Relaxed structures from a DFT study of a Si dangling bond (backed by two Si and one Ge) near the interface of HfO2/SiO2 on Si0.75Ge0.25(001) strained to Si

They can include metastable forms and reference structures, such as a clean host or a free molecule. Learned potentials proposed many of the starting structures, and made any amorphous part.

A reaction's end (Ge22H4Hf33O130Si100), relaxed in r2SCAN:
289
Lattice="10.8885 0 0 0 10.8885 0 1.0626 -0.3853 38.1647" pbc="T T T"
O 2.848 2.775 0.082
O 8.317 8.145 0.129
Si 4.055 3.872 0.223
Si 9.483 9.28 0.201
Si 1.6 1.758 0.331
Si 2.006 7.069 0.295
Si 4.077 9.4 0.283
Si 7.211 6.99 0.404
Si 7.51 1.813 0.489
Si 9.151 3.583 0.488
Ge 2.835 0.068 1.546
Si 0.251 8.15 1.501
Si 8.525 0.063 1.636
Si 5.685 2.787 1.609
Si 3.079 5.517 1.639
Ge 5.596 8.193 1.633
Ge 8.312 5.401 1.737
Ge 0.075 2.767 1.768
Si 4.304 1.389 2.941
Ge 1.566 4.224 2.999
Si 9.817 6.803 2.965
Si 1.526 9.533 2.973
Ge 7.029 9.627 2.971
Si 6.923 4.103 3.137
Si 4.342 6.817 3.112
Si 9.774 1.305 3.177
Si 5.626 0.058 4.375
Si 8.354 2.726 4.43
Ge 2.942 2.75 4.36
Si 0.211 5.521 4.437
Si 2.918 8.21 4.372
Ge 8.412 8.174 4.351
Si 0.267 -0.033 4.472
Si 5.658 5.485 4.516
Si 1.598 1.381 5.804
Si 6.987 1.383 5.763
Si 4.267 4.119 5.789
Si 9.743 4.109 5.78
Si 7.049 6.845 5.824
Si 1.574 6.865 5.763
Si 9.75 9.534 5.779
Si 4.296 9.563 5.764
Ge 8.369 0.018 7.147
Si 2.98 0.056 7.163
Si 0.218 2.746 7.159
Ge 5.622 2.735 7.154
Ge 2.916 5.494 7.17
Si 8.417 5.487 7.17
Si 5.665 8.212 7.164
Ge 11.076 8.163 7.178
Si 9.753 1.387 8.535
Ge 7.008 4.143 8.548
Si 4.327 6.84 8.549
Ge 1.585 9.584 8.541
Si 4.303 1.382 8.591
Si 1.551 4.113 8.553
Si 9.724 6.814 8.603
Si 7.013 9.551 8.566
Si 5.7 0.043 9.944
Si 11.066 0.021 9.917
Si 2.955 2.798 9.908
Si 11.099 5.46 9.946
Si 8.357 8.196 9.95
Ge 8.366 2.716 9.951
Si 5.645 5.5 9.955
Ge 2.973 8.193 9.96
Si 1.583 1.398 11.169
Si 4.322 4.127 11.346
Si 9.709 4.128 11.286
Si 1.565 6.82 11.321
Si 6.982 6.861 11.324
Si 4.382 9.575 11.303
Si 9.708 9.562 11.335
Si 7.013 1.361 11.403
Ge 11.067 2.676 12.548
Ge 3.011 0.12 12.563
Si 2.965 5.525 12.685
Ge 8.344 5.492 12.7
Si 11.081 8.181 12.668
Si 8.36 -0.016 12.786
Si 5.661 2.752 12.761
Ge 5.684 8.244 12.801
Ge 1.571 4.073 13.9
Si 1.603 9.623 13.86
Si 4.369 1.335 14.132
Si 9.771 1.341 14.063
Si 9.743 6.864 14.095
Si 6.991 4.117 14.16
Si 4.239 6.873 14.173
Ge 7.041 9.616 14.378
Si 2.674 2.5 15.231
Si 10.922 5.221 15.24
Si 0.535 0.202 15.31
Si 8.71 2.981 15.323
Si 3.036 8.569 15.339
Si 5.847 5.76 15.458
Si 8.239 7.878 15.62
H 4.257 9.592 15.622
O 1.598 1.367 15.74
Si 5.45 -0.047 15.782
O 9.817 4.112 15.807
O 7.04 6.794 15.865
H 0.798 5.828 16.352
O 3.059 3.314 16.585
O 8.167 2.2 16.657
O 11.16 10.26 16.71
O 2.331 8.527 16.828
O 5.125 5.414 16.88
O 8.865 8.08 17.135
Si 1.206 9.357 17.699
Si 2.582 3.384 18.127
O 6.461 3.538 18.055
Si 7.851 2.712 18.162
O 1.057 3.982 18.238
O 10.02 5.92 18.172
Si 5.307 4.647 18.283
Si 9.73 7.501 18.385
O 11.137 8.297 18.448
O 9.215 3.471 18.649
O 2.666 1.907 18.753
O 3.817 4.225 18.798
Si 10.49 4.494 18.812
O 1.975 10.257 18.8
O 7.46 1.491 19.121
O 5.945 5.569 19.454
Si 2.059 0.741 19.672
O 8.938 7.716 19.813
O 11.436 1.233 20.034
O 6.654 10.06 20.144
Si 7.518 0.536 20.41
O 10.712 4.73 20.386
O 9.11 0.234 20.611
O 2.914 0.547 21.024
Si 6.38 5.174 20.968
Si 10.379 1.008 21.212
O 7.821 4.51 21.236
Si 9.169 7.975 21.402
Hf 5.988 8.785 21.469
O 5.274 4.141 21.592
O 6.377 6.644 21.677
O 10.35 8.93 21.745
O 7.054 1.207 21.798
O 3.239 5.737 21.822
Hf 9.704 4.445 21.992
O 4.139 8.209 22.044
O 10.028 2.398 22.051
O 7.837 8.562 22.236
O 2.842 3.119 22.317
Si 3.877 4.344 22.347
O 9.303 6.563 22.251
O 1.54 7.678 22.305
O 11.037 0.259 22.493
Si 3.002 7.164 22.529
O 5.377 10.26 22.732
Hf 3.136 1.011 22.936
O 11.28 4.794 23.306
Hf 0.681 9.212 23.281
O 2.573 9.935 23.445
Hf 7.565 6.619 23.505
Hf 6.567 0.832 23.687
O 4.888 1.935 23.738
O 1.582 1.793 23.888
O 3.828 4.577 24.006
O 6.456 4.985 23.98
Hf 10.426 1.518 24.114
O 8.847 4.844 24.115
O 8.4 1.962 24.159
O 3.332 7.185 24.204
O 5.864 7.593 24.21
Hf 1.834 3.807 24.331
Hf 4.426 9.174 24.285
O 11.451 7.808 24.817
Hf 10.417 6.013 24.894
O 10.625 10.582 24.892
O 8.72 7.435 24.952
O 6.21 10.128 25.046
Hf 5.024 5.899 25.145
O 3.705 0.313 25.215
Hf 7.491 3.585 25.172
O 10.99 3.049 25.415
O 1.367 5.459 25.625
O 6.569 1.652 25.698
Hf 4.528 2.176 25.873
O 2.705 2.99 26.056
O 5.574 3.988 26.091
Hf 2.143 7.296 26.169
O 3.702 8.75 26.187
O 6.689 6.249 26.482
O 3.746 6.002 26.668
O 8.592 9.751 26.681
O 9.78 5.975 26.769
Hf 6.808 -0.264 26.912
Hf 8.287 7.567 26.945
Hf 10.511 10.4 26.948
O 1.445 0.755 27.008
O 1.268 9.099 27.026
O 7.984 3.736 27.064
Hf 3.009 10.453 27.062
O 9.914 1.433 27.192
Hf 0.929 2.695 27.315
O 4.68 0.871 27.508
O 6.482 8.797 27.713
Hf 6.499 4.896 28.052
O 1.931 6.882 28.229
O 9.962 7.926 28.179
O 7.254 1.114 28.345
O 10.379 3.893 28.359
Hf 8.866 2.475 28.535
O 2.231 3.771 28.477
O 4.894 3.652 28.619
Hf 3.369 5.452 28.653
O 8.013 6.152 28.708
Hf 9.946 5.835 28.91
O 5.214 6.371 29.005
O 2.761 9.699 29.023
O 10.61 10.315 29.032
Hf 0.823 8.492 29.135
Hf 5.587 1.861 29.361
O 0.914 1.848 29.506
Hf 5.755 8.311 29.547
O 7.29 3.45 29.561
O 5.398 10.466 29.817
O 3.718 1.488 30.053
O 11.058 6.919 30.273
O 9.267 1.86 30.43
Hf 2.347 2.951 30.358
O 2.891 5.095 30.539
O 7.373 8.191 30.524
Hf 10.89 0.471 30.742
Hf 3.594 10.343 30.677
O 9.53 4.647 30.892
O 4.392 8.451 31.045
O 0.912 9.343 31.044
O 5.843 2.485 31.394
Hf 7.919 3.225 31.551
O 1.938 0.839 31.759
O 1.045 3.668 31.812
Si 10.567 4.485 32.112
Si 7.702 8.388 32.093
O 3.494 3.363 32.227
O 7.064 4.911 32.227
Hf 11.155 7.85 32.298
O 9.872 0.076 32.435
O 2.383 7.194 32.417
O 9.162 7.826 32.359
O 7.453 9.935 32.469
Hf 2.503 5.166 32.617
Si 4.824 2.583 32.67
O 7.797 1.689 32.787
O 11.224 5.795 32.779
O 6.49 7.574 32.907
O 3.202 9.82 32.857
O 4.253 1.1 33.042
Si 8.399 0.229 33.08
Si 2.74 0.459 33.147
O 4.714 5.925 33.096
Hf 4.045 7.934 33.115
O 9.744 3.57 33.211
Si 6.365 5.921 33.242
O 5.434 3.305 34.001
O 11.191 8.707 34.087
O 1.917 0.767 34.466
O 2.429 5.175 34.58
O 8.253 0.048 34.704
O 7.177 5.824 34.656
Si 9.968 3.421 34.873
O 3.407 7.59 34.973
O 11.497 2.872 35.208
O 8.777 2.493 35.413
O 9.629 4.901 35.414
O 9.251 7.457 35.394
O 3.479 2.533 35.48
Si 5.106 2.786 35.529
Si 10.751 8.125 35.519
Si 1.947 1.952 35.584
Si 8.481 6.048 35.612
Si 2.43 6.429 35.6
Si 7.796 1.225 35.712
O 6.183 1.551 35.666
O 11.811 6.959 35.881
O 5.443 3.784 36.778
O 10.813 9.203 36.766
O 1.855 1.266 37.05
O 2.843 5.861 37.07
O 7.87 5.976 37.116
O 8.12 0.764 37.218
H 5.793 9.59 37.242
H 10.714 3.636 37.336
O 4.026 7.917 37.97

A reaction's end (Ge22H4Hf33O130Si100), relaxed in HSE06:
289
Lattice="10.8885 0 0 0 10.8885 0 1.0626 -0.3853 38.1647" pbc="T T T"
O 2.848 2.763 0.107
Si 4.051 3.858 0.237
O 8.318 8.139 0.155
Si 9.483 9.27 0.213
Si 1.602 1.745 0.345
Si 2.005 7.068 0.3
Si 4.073 9.396 0.294
Si 7.21 6.987 0.416
Si 7.502 1.804 0.506
Si 9.138 3.568 0.508
Si 0.251 8.142 1.511
Ge 2.834 0.06 1.563
Si 8.521 0.053 1.643
Si 5.68 2.779 1.625
Si 3.075 5.512 1.641
Ge 5.59 8.186 1.644
Ge 8.306 5.393 1.75
Ge 0.069 2.756 1.776
Si 4.302 1.381 2.953
Ge 1.561 4.22 3
Si 9.817 6.795 2.97
Si 1.521 9.524 2.983
Ge 7.025 9.621 2.978
Si 6.916 4.095 3.148
Si 4.337 6.806 3.119
Si 9.769 1.294 3.184
Si 5.622 0.051 4.382
Ge 2.936 2.745 4.362
Si 8.35 2.718 4.431
Si 0.207 5.513 4.441
Si 2.915 8.202 4.376
Ge 8.409 8.166 4.352
Si 0.263 -0.041 4.478
Si 5.653 5.478 4.523
Si 1.593 1.375 5.806
Si 6.983 1.377 5.763
Si 4.261 4.112 5.791
Si 9.739 4.102 5.78
Si 7.045 6.838 5.826
Si 1.57 6.859 5.762
Si 9.745 9.526 5.78
Si 4.291 9.555 5.765
Ge 8.366 0.012 7.144
Si 2.977 0.051 7.16
Si 0.214 2.74 7.157
Ge 5.617 2.728 7.152
Ge 2.911 5.488 7.168
Si 8.414 5.48 7.167
Si 5.661 8.206 7.162
Ge 11.072 8.155 7.176
Si 9.751 1.381 8.531
Si 1.546 4.106 8.549
Ge 7.004 4.137 8.544
Si 4.324 6.834 8.543
Ge 1.581 9.579 8.536
Si 4.298 1.375 8.588
Si 9.72 6.806 8.6
Si 7.008 9.545 8.561
Si 5.697 0.038 9.936
Si 11.061 0.016 9.91
Ge 8.362 2.708 9.945
Si 2.95 2.793 9.9
Si 5.64 5.495 9.947
Si 11.096 5.453 9.939
Si 8.353 8.191 9.94
Ge 2.97 8.188 9.953
Si 1.579 1.392 11.157
Si 4.317 4.123 11.334
Si 9.706 4.124 11.276
Si 1.56 6.815 11.311
Si 6.976 6.859 11.31
Si 4.381 9.569 11.293
Si 9.703 9.556 11.322
Si 7.007 1.355 11.396
Ge 3.01 0.117 12.55
Ge 11.062 2.668 12.535
Si 5.654 2.747 12.746
Si 2.965 5.524 12.671
Ge 8.339 5.49 12.682
Si 11.075 8.175 12.652
Si 8.356 -0.024 12.773
Ge 5.683 8.24 12.79
Si 1.597 9.616 13.839
Ge 1.569 4.071 13.88
Si 9.765 1.334 14.048
Si 4.368 1.329 14.118
Si 6.985 4.115 14.136
Si 9.735 6.862 14.076
Si 4.239 6.868 14.16
Ge 7.037 9.61 14.364
Si 2.671 2.496 15.211
Si 10.911 5.215 15.214
Si 0.534 0.197 15.285
Si 8.7 2.978 15.3
Si 3.038 8.569 15.317
Si 5.85 5.755 15.443
Si 8.237 7.873 15.607
H 4.255 9.584 15.567
O 1.595 1.362 15.703
Si 5.451 -0.048 15.77
O 9.804 4.108 15.769
O 7.041 6.789 15.844
H 0.775 5.817 16.334
O 8.153 2.207 16.636
O 3.043 3.306 16.569
O 11.17 10.261 16.687
O 2.345 8.539 16.809
O 5.14 5.401 16.866
O 8.867 8.071 17.12
Si 1.216 9.362 17.677
Si 7.852 2.711 18.145
Si 2.574 3.386 18.11
O 6.456 3.525 18.059
O 1.056 3.994 18.228
O 10.031 5.928 18.169
Si 5.308 4.639 18.271
Si 9.739 7.507 18.37
O 11.145 8.302 18.418
O 9.212 3.483 18.616
O 2.647 1.914 18.742
O 3.814 4.221 18.772
Si 10.488 4.498 18.799
O 1.975 10.263 18.782
O 7.482 1.488 19.106
O 5.938 5.558 19.447
Si 2.05 0.743 19.657
O 8.96 7.73 19.801
O 11.425 1.217 20.027
O 6.649 10.067 20.13
Si 7.515 0.538 20.399
O 10.694 4.713 20.374
O 9.102 0.233 20.619
O 2.907 0.56 21.007
Si 6.367 5.174 20.963
Si 10.375 1.005 21.208
O 7.804 4.515 21.244
Si 9.168 7.972 21.394
Hf 5.982 8.784 21.448
O 5.258 4.153 21.591
O 6.362 6.645 21.665
O 7.042 1.208 21.782
O 3.228 5.749 21.828
O 10.337 8.923 21.774
O 10.025 2.394 22.046
Hf 9.692 4.444 21.986
O 4.141 8.215 22.041
O 9.293 6.557 22.235
O 7.827 8.547 22.213
O 2.835 3.136 22.321
Si 3.867 4.359 22.35
O 1.545 7.698 22.304
O 11.034 0.261 22.489
Si 3.003 7.179 22.531
O 5.398 10.245 22.73
Hf 3.118 1.022 22.918
O 11.258 4.789 23.308
Hf 0.685 9.221 23.286
O 2.581 9.949 23.437
Hf 7.555 6.62 23.492
Hf 6.562 0.836 23.673
O 4.87 1.918 23.726
O 1.572 1.807 23.873
O 3.822 4.586 24.005
O 6.451 4.992 23.987
Hf 10.423 1.529 24.104
O 8.836 4.85 24.108
O 8.392 1.97 24.154
O 3.331 7.198 24.203
O 5.86 7.591 24.214
Hf 1.826 3.816 24.333
Hf 4.429 9.182 24.284
O 11.446 7.815 24.817
Hf 10.407 6.02 24.887
O 8.711 7.426 24.944
O 10.627 10.601 24.892
O 6.207 10.142 25.046
O 3.698 0.313 25.228
Hf 7.481 3.592 25.175
Hf 5.022 5.9 25.152
O 10.991 3.046 25.416
O 1.358 5.47 25.612
O 6.558 1.664 25.677
Hf 4.519 2.171 25.859
O 2.698 2.993 26.048
O 5.566 3.99 26.093
Hf 2.139 7.301 26.168
O 3.692 8.758 26.183
O 6.683 6.252 26.489
O 3.736 6.011 26.668
O 8.597 9.753 26.678
O 9.774 5.983 26.765
Hf 6.814 -0.259 26.907
Hf 8.287 7.565 26.942
Hf 10.515 10.414 26.947
O 1.446 0.758 27.019
O 1.267 9.106 27.031
O 7.97 3.737 27.069
Hf 3.008 10.454 27.07
O 9.919 1.441 27.204
Hf 0.925 2.696 27.318
O 4.678 0.886 27.505
O 6.492 8.811 27.719
Hf 6.498 4.904 28.058
O 1.926 6.885 28.225
O 9.961 7.918 28.18
O 7.247 1.126 28.335
O 10.374 3.898 28.359
Hf 8.86 2.483 28.538
O 2.23 3.77 28.479
O 4.896 3.67 28.636
Hf 3.366 5.454 28.653
O 8.013 6.158 28.706
Hf 9.946 5.843 28.905
O 5.205 6.386 29.004
O 2.761 9.699 29.032
O 10.611 10.312 29.028
Hf 0.819 8.495 29.134
Hf 5.583 1.867 29.36
O 0.911 1.853 29.52
O 7.287 3.45 29.569
Hf 5.759 8.322 29.55
O 5.392 10.471 29.807
O 3.72 1.493 30.058
O 11.053 6.922 30.271
O 9.255 1.852 30.426
Hf 2.347 2.956 30.362
O 2.881 5.091 30.536
O 7.371 8.207 30.535
Hf 10.883 0.469 30.741
Hf 3.597 10.351 30.682
O 9.536 4.628 30.916
O 0.895 9.342 31.042
O 4.405 8.469 31.056
O 5.848 2.476 31.404
Hf 7.92 3.223 31.558
O 1.938 0.829 31.762
O 1.058 3.668 31.826
Si 10.578 4.476 32.13
Si 7.709 8.395 32.1
O 3.506 3.373 32.22
O 7.069 4.905 32.248
Hf 11.156 7.847 32.301
O 9.875 0.082 32.438
O 2.394 7.197 32.42
O 9.168 7.832 32.356
O 7.463 9.937 32.487
Hf 2.512 5.171 32.619
Si 4.824 2.582 32.673
O 7.811 1.691 32.795
O 11.237 5.794 32.773
O 6.505 7.575 32.914
O 3.208 9.825 32.86
O 4.244 1.105 33.04
Si 8.408 0.233 33.09
O 4.731 5.938 33.105
Hf 4.053 7.938 33.121
Si 2.737 0.458 33.151
O 9.772 3.568 33.24
Si 6.378 5.926 33.254
O 5.424 3.293 34.011
O 11.185 8.696 34.095
O 1.918 0.769 34.468
O 2.439 5.189 34.58
O 8.264 0.051 34.712
O 7.188 5.832 34.666
Si 9.983 3.415 34.898
O 3.419 7.597 34.977
O 11.509 2.867 35.242
O 8.796 2.481 35.429
O 9.627 4.889 35.44
O 9.264 7.445 35.411
O 3.486 2.514 35.497
Si 5.109 2.772 35.539
Si 10.758 8.119 35.529
Si 1.955 1.938 35.601
Si 8.486 6.043 35.628
Si 2.444 6.437 35.602
Si 7.806 1.223 35.723
O 6.196 1.548 35.666
O 11.828 6.965 35.886
O 5.442 3.76 36.794
O 10.814 9.189 36.781
O 1.869 1.243 37.059
O 2.852 5.869 37.072
O 7.87 5.98 37.127
O 8.115 0.768 37.231
H 5.787 9.588 37.255
H 10.692 3.617 37.353
O 4.017 7.921 37.986
